Relaxed structures from a DFT study of AlH2(CH3) adsorbed on Al-terminated Al3Ti(110)

They can include metastable forms and reference structures, such as a clean host or a free molecule. Learned potentials proposed many of the starting structures, and made any amorphous part.

A slab (Al67CH5Ti18), relaxed in rev-vdW-DF2 with the first 48 atoms held:
91
Lattice="10.842 0 0 -2.7105 12.9145 0 0 0 25" pbc="T T F"
Al 1.355 2.152 6
Al 4.066 2.152 6
Al 6.776 2.152 6
Al 9.487 2.152 6
Al -1.355 6.457 6
Al 1.355 6.457 6
Al 4.066 6.457 6
Al 6.776 6.457 6
Al -1.355 10.762 6
Al 1.355 10.762 6
Al 4.066 10.762 6
Al 6.776 10.762 6
Al 0 0 7.355
Ti 2.711 0 7.355
Al 5.421 0 7.355
Ti 8.132 0 7.355
Ti 0 4.305 7.355
Al 2.71 4.305 7.355
Ti 5.421 4.305 7.355
Al 8.132 4.305 7.355
Al 0 8.61 7.355
Ti 2.711 8.61 7.355
Al 5.421 8.61 7.355
Ti 8.131 8.61 7.355
Al 1.355 2.152 8.71
Al 4.066 2.152 8.71
Al 6.776 2.152 8.71
Al 9.487 2.152 8.71
Al -1.355 6.457 8.71
Al 1.355 6.457 8.71
Al 4.066 6.457 8.71
Al 6.776 6.457 8.71
Al -1.355 10.762 8.71
Al 1.355 10.762 8.71
Al 4.066 10.762 8.71
Al 6.776 10.762 8.71
Ti 0 0 10.066
Al 2.711 0 10.066
Ti 5.421 0 10.066
Al 8.132 0 10.066
Al 0 4.305 10.066
Ti 2.71 4.305 10.066
Al 5.421 4.305 10.066
Ti 8.132 4.305 10.066
Ti 0 8.61 10.066
Al 2.711 8.61 10.066
Ti 5.421 8.61 10.066
Al 8.131 8.61 10.066
Al 6.77 2.146 11.407
Al 1.347 2.164 11.432
Al 4.063 2.151 11.382
Al 9.479 2.151 11.384
Al 1.348 6.446 11.433
Al 4.062 6.458 11.383
Al 6.77 6.464 11.405
Al 9.48 6.46 11.381
Al -1.35 10.763 11.415
Al 1.359 10.761 11.413
Al 4.068 10.759 11.412
Al 6.78 10.766 11.411
Ti -0.043 4.305 12.726
Ti 2.714 0.019 12.795
Ti 8.13 0 12.782
Ti 5.411 4.305 12.771
Ti 2.715 8.588 12.796
Ti 8.13 8.611 12.781
Al 2.694 4.306 12.895
Al 8.098 4.303 12.916
Al 0.001 0.028 13.023
Al 0 8.585 13.024
Al 5.424 8.623 12.963
Al 2.713 12.9 12.964
Al 4.095 2.15 14.022
Al 9.458 2.175 14.001
Al 9.46 6.433 13.999
Al 4.095 6.458 14.022
Al 6.778 2.157 14.062
Al 6.778 6.451 14.058
Al -1.354 10.77 14.067
Al 1.348 10.762 14.069
Al 4.06 10.755 14.069
Al 6.779 10.761 14.065
Al 1.379 2.2 14.196
Al 1.38 6.412 14.199
Al 0.286 4.305 15.495
H 1.424 2.919 15.796
H 1.427 5.688 15.796
C -0.821 4.312 17.131
H 9.331 3.453 17.153
H 9.41 5.227 17.193
H -0.192 4.264 18.032

A slab (Al67CH5Ti18), relaxed in rev-vdW-DF2 with the first 48 atoms held:
91
Lattice="10.842 0 0 -2.7105 12.9145 0 0 0 25" pbc="T T F"
Al 1.355 2.152 6
Al 4.066 2.152 6
Al 6.776 2.152 6
Al 9.487 2.152 6
Al -1.355 6.457 6
Al 1.355 6.457 6
Al 4.066 6.457 6
Al 6.776 6.457 6
Al -1.355 10.762 6
Al 1.355 10.762 6
Al 4.066 10.762 6
Al 6.776 10.762 6
Al 0 0 7.355
Ti 2.711 0 7.355
Al 5.421 0 7.355
Ti 8.132 0 7.355
Ti 0 4.305 7.355
Al 2.71 4.305 7.355
Ti 5.421 4.305 7.355
Al 8.132 4.305 7.355
Al 0 8.61 7.355
Ti 2.711 8.61 7.355
Al 5.421 8.61 7.355
Ti 8.131 8.61 7.355
Al 1.355 2.152 8.71
Al 4.066 2.152 8.71
Al 6.776 2.152 8.71
Al 9.487 2.152 8.71
Al -1.355 6.457 8.71
Al 1.355 6.457 8.71
Al 4.066 6.457 8.71
Al 6.776 6.457 8.71
Al -1.355 10.762 8.71
Al 1.355 10.762 8.71
Al 4.066 10.762 8.71
Al 6.776 10.762 8.71
Ti 0 0 10.066
Al 2.711 0 10.066
Ti 5.421 0 10.066
Al 8.132 0 10.066
Al 0 4.305 10.066
Ti 2.71 4.305 10.066
Al 5.421 4.305 10.066
Ti 8.132 4.305 10.066
Ti 0 8.61 10.066
Al 2.711 8.61 10.066
Ti 5.421 8.61 10.066
Al 8.131 8.61 10.066
Al 1.357 2.151 11.41
Al 4.066 2.151 11.396
Al 6.775 2.151 11.393
Al 9.485 2.151 11.408
Al 4.065 6.449 11.413
Al 6.777 6.449 11.414
Al -1.352 6.462 11.384
Al 1.351 6.462 11.384
Al -1.357 10.766 11.408
Al 1.357 10.767 11.407
Al 4.066 10.761 11.409
Al 6.777 10.76 11.409
Ti 2.709 0.004 12.788
Ti 0 4.306 12.771
Ti 5.421 4.309 12.771
Ti 2.7 8.609 12.769
Ti 8.142 8.608 12.769
Ti 5.422 12.912 12.788
Al 2.703 4.329 12.94
Al 8.139 4.332 12.941
Al 0 8.632 12.948
Al 5.421 0.006 12.981
Al 5.421 8.558 13.002
Al 8.131 12.912 12.973
Al 4.056 2.175 14.027
Al 6.785 2.176 14.024
Al -1.323 6.469 14.023
Al 1.323 6.468 14.021
Al 1.355 2.158 14.063
Al 9.486 2.156 14.061
Al 3.992 6.488 14.149
Al 4.064 10.75 14.06
Al 6.776 10.749 14.059
Al -1.359 10.756 14.063
Al 1.362 10.756 14.062
Al 6.851 6.49 14.152
Al 5.42 4.747 15.536
H 4.2 6.064 15.81
H 6.64 6.065 15.812
H 4.551 3.117 17.33
H 6.328 3.161 17.347
C 5.425 3.785 17.257
H 5.399 4.479 18.11

A slab (Al67CH5Ti18), relaxed in rev-vdW-DF2 with the first 48 atoms held:
91
Lattice="10.842 0 0 -2.7105 12.9145 0 0 0 25" pbc="T T F"
Al 1.355 2.152 6
Al 4.066 2.152 6
Al 6.776 2.152 6
Al 9.487 2.152 6
Al -1.355 6.457 6
Al 1.355 6.457 6
Al 4.066 6.457 6
Al 6.776 6.457 6
Al -1.355 10.762 6
Al 1.355 10.762 6
Al 4.066 10.762 6
Al 6.776 10.762 6
Al 0 0 7.355
Ti 2.711 0 7.355
Al 5.421 0 7.355
Ti 8.132 0 7.355
Ti 0 4.305 7.355
Al 2.71 4.305 7.355
Ti 5.421 4.305 7.355
Al 8.132 4.305 7.355
Al 0 8.61 7.355
Ti 2.711 8.61 7.355
Al 5.421 8.61 7.355
Ti 8.131 8.61 7.355
Al 1.355 2.152 8.71
Al 4.066 2.152 8.71
Al 6.776 2.152 8.71
Al 9.487 2.152 8.71
Al -1.355 6.457 8.71
Al 1.355 6.457 8.71
Al 4.066 6.457 8.71
Al 6.776 6.457 8.71
Al -1.355 10.762 8.71
Al 1.355 10.762 8.71
Al 4.066 10.762 8.71
Al 6.776 10.762 8.71
Ti 0 0 10.066
Al 2.711 0 10.066
Ti 5.421 0 10.066
Al 8.132 0 10.066
Al 0 4.305 10.066
Ti 2.71 4.305 10.066
Al 5.421 4.305 10.066
Ti 8.132 4.305 10.066
Ti 0 8.61 10.066
Al 2.711 8.61 10.066
Ti 5.421 8.61 10.066
Al 8.131 8.61 10.066
Al 1.352 2.148 11.384
Al 9.49 2.148 11.384
Al 4.065 2.16 11.414
Al 6.777 2.161 11.413
Al 1.357 6.459 11.408
Al 4.066 6.459 11.393
Al 6.776 6.459 11.397
Al 9.485 6.458 11.41
Al -1.353 10.758 11.408
Al 1.354 10.764 11.409
Al 4.066 10.763 11.409
Al 6.775 10.757 11.407
Ti 2.699 0.001 12.768
Ti 8.141 0.001 12.769
Ti 0 4.303 12.771
Ti 5.421 4.301 12.771
Ti 2.71 8.612 12.788
Ti 8.133 8.605 12.788
Al 2.703 4.278 12.941
Al 8.139 4.281 12.94
Al 8.131 12.892 12.948
Al 5.421 0.052 13.002
Al 0 8.612 12.973
Al 5.421 8.604 12.981
Al 1.322 2.141 14.023
Al 9.518 2.142 14.021
Al 4.056 6.434 14.024
Al 6.786 6.434 14.028
Al -1.355 6.452 14.063
Al 1.355 6.454 14.061
Al -1.352 10.769 14.063
Al 1.356 10.775 14.059
Al 4.067 10.774 14.06
Al 6.769 10.768 14.062
Al 3.99 2.119 14.152
Al 6.849 2.123 14.15
Al 5.418 3.863 15.537
H 4.2 2.544 15.811
H 6.64 2.548 15.812
C 5.407 4.826 17.257
H 4.526 5.485 17.325
H 6.303 5.461 17.351
H 5.385 4.133 18.111

A slab (Al67CH5Ti18), relaxed in rev-vdW-DF2 with the first 48 atoms held:
91
Lattice="10.842 0 0 -2.7105 12.9145 0 0 0 25" pbc="T T F"
Al 1.355 2.152 6
Al 4.066 2.152 6
Al 6.776 2.152 6
Al 9.487 2.152 6
Al -1.355 6.457 6
Al 1.355 6.457 6
Al 4.066 6.457 6
Al 6.776 6.457 6
Al -1.355 10.762 6
Al 1.355 10.762 6
Al 4.066 10.762 6
Al 6.776 10.762 6
Al 0 0 7.355
Ti 2.711 0 7.355
Al 5.421 0 7.355
Ti 8.132 0 7.355
Ti 0 4.305 7.355
Al 2.71 4.305 7.355
Ti 5.421 4.305 7.355
Al 8.132 4.305 7.355
Al 0 8.61 7.355
Ti 2.711 8.61 7.355
Al 5.421 8.61 7.355
Ti 8.131 8.61 7.355
Al 1.355 2.152 8.71
Al 4.066 2.152 8.71
Al 6.776 2.152 8.71
Al 9.487 2.152 8.71
Al -1.355 6.457 8.71
Al 1.355 6.457 8.71
Al 4.066 6.457 8.71
Al 6.776 6.457 8.71
Al -1.355 10.762 8.71
Al 1.355 10.762 8.71
Al 4.066 10.762 8.71
Al 6.776 10.762 8.71
Ti 0 0 10.066
Al 2.711 0 10.066
Ti 5.421 0 10.066
Al 8.132 0 10.066
Al 0 4.305 10.066
Ti 2.71 4.305 10.066
Al 5.421 4.305 10.066
Ti 8.132 4.305 10.066
Ti 0 8.61 10.066
Al 2.711 8.61 10.066
Ti 5.421 8.61 10.066
Al 8.131 8.61 10.066
Al 1.351 2.149 11.391
Al 4.069 2.152 11.421
Al 6.785 2.161 11.373
Al 9.483 2.154 11.407
Al 1.358 6.452 11.411
Al 4.066 6.453 11.389
Al 6.776 6.464 11.396
Al 9.485 6.455 11.413
Al -1.359 10.756 11.406
Al 1.35 10.756 11.403
Al 4.066 10.758 11.403
Al 6.774 10.762 11.405
Ti 0.013 4.301 12.791
Ti 2.709 8.62 12.772
Ti 8.137 8.619 12.777
Ti -0.029 12.887 12.753
Ti 5.42 12.898 12.774
Ti 5.44 4.314 12.912
Al 8.163 4.337 12.902
Al 5.435 8.656 12.925
Al 2.702 12.867 12.938
Al 8.113 12.887 12.95
Al 2.707 4.244 12.963
Al 0.002 8.616 12.962
Al 1.302 2.105 14.031
Al 6.806 2.082 13.971
Al 6.82 6.533 14.027
Al 4.043 6.6 14.006
Al 9.476 2.158 14.052
Al -1.339 6.468 14.073
Al 1.357 6.462 14.063
Al -1.359 10.763 14.06
Al 1.341 10.762 14.063
Al 4.058 10.753 14.066
Al 6.775 10.765 14.068
Al 3.974 1.907 14.152
H 6 3.893 14.666
Al 4.378 4.224 15.381
H 4.169 2.465 15.761
C 4.128 4.9 17.211
H 4.335 5.976 17.304
H 3.092 4.722 17.542
H 4.795 4.357 17.9

A slab (Al67CH5Ti18), relaxed in rev-vdW-DF2 with the first 48 atoms held:
91
Lattice="10.842 0 0 -2.7105 12.9145 0 0 0 25" pbc="T T F"
Al 1.355 2.152 6
Al 4.066 2.152 6
Al 6.776 2.152 6
Al 9.487 2.152 6
Al -1.355 6.457 6
Al 1.355 6.457 6
Al 4.066 6.457 6
Al 6.776 6.457 6
Al -1.355 10.762 6
Al 1.355 10.762 6
Al 4.066 10.762 6
Al 6.776 10.762 6
Al 0 0 7.355
Ti 2.711 0 7.355
Al 5.421 0 7.355
Ti 8.132 0 7.355
Ti 0 4.305 7.355
Al 2.71 4.305 7.355
Ti 5.421 4.305 7.355
Al 8.132 4.305 7.355
Al 0 8.61 7.355
Ti 2.711 8.61 7.355
Al 5.421 8.61 7.355
Ti 8.131 8.61 7.355
Al 1.355 2.152 8.71
Al 4.066 2.152 8.71
Al 6.776 2.152 8.71
Al 9.487 2.152 8.71
Al -1.355 6.457 8.71
Al 1.355 6.457 8.71
Al 4.066 6.457 8.71
Al 6.776 6.457 8.71
Al -1.355 10.762 8.71
Al 1.355 10.762 8.71
Al 4.066 10.762 8.71
Al 6.776 10.762 8.71
Ti 0 0 10.066
Al 2.711 0 10.066
Ti 5.421 0 10.066
Al 8.132 0 10.066
Al 0 4.305 10.066
Ti 2.71 4.305 10.066
Al 5.421 4.305 10.066
Ti 8.132 4.305 10.066
Ti 0 8.61 10.066
Al 2.711 8.61 10.066
Ti 5.421 8.61 10.066
Al 8.131 8.61 10.066
Al 1.353 2.149 11.41
Al 4.068 2.144 11.409
Al 6.774 2.144 11.411
Al 9.489 2.149 11.413
Al 1.364 6.455 11.399
Al 4.074 6.458 11.382
Al 6.769 6.458 11.382
Al 9.478 6.455 11.398
Al -1.36 10.763 11.405
Al 1.359 10.762 11.405
Al 4.064 10.763 11.407
Al 6.778 10.764 11.406
Ti 0 4.3 12.772
Ti 5.42 4.295 12.766
Ti 2.727 8.608 12.758
Ti 8.116 8.61 12.758
Ti 0.001 12.896 12.785
Ti 5.42 12.909 12.786
Al 0.001 8.536 12.886
Al 5.421 8.62 12.948
Al 2.719 4.256 12.972
Al 8.123 4.254 12.969
Al 2.713 12.906 12.961
Al 8.128 12.912 12.961
Al 4.087 6.449 14.012
Al 6.756 6.449 14.01
Al -1.359 10.757 14.049
Al 1.359 10.756 14.049
Al 1.351 2.14 14.068
Al 4.068 2.126 14.07
Al 6.772 2.129 14.071
Al 9.492 2.144 14.07
Al 1.404 6.37 14.132
Al 9.437 6.368 14.127
Al 4.062 10.75 14.061
Al 6.779 10.751 14.059
Al -0.007 8.158 15.568
H -1.216 6.907 15.784
H 1.211 6.915 15.788
C -0.015 9.296 17.172
H -0.913 9.929 17.218
H 0.869 9.949 17.214
H -0.006 8.64 18.058
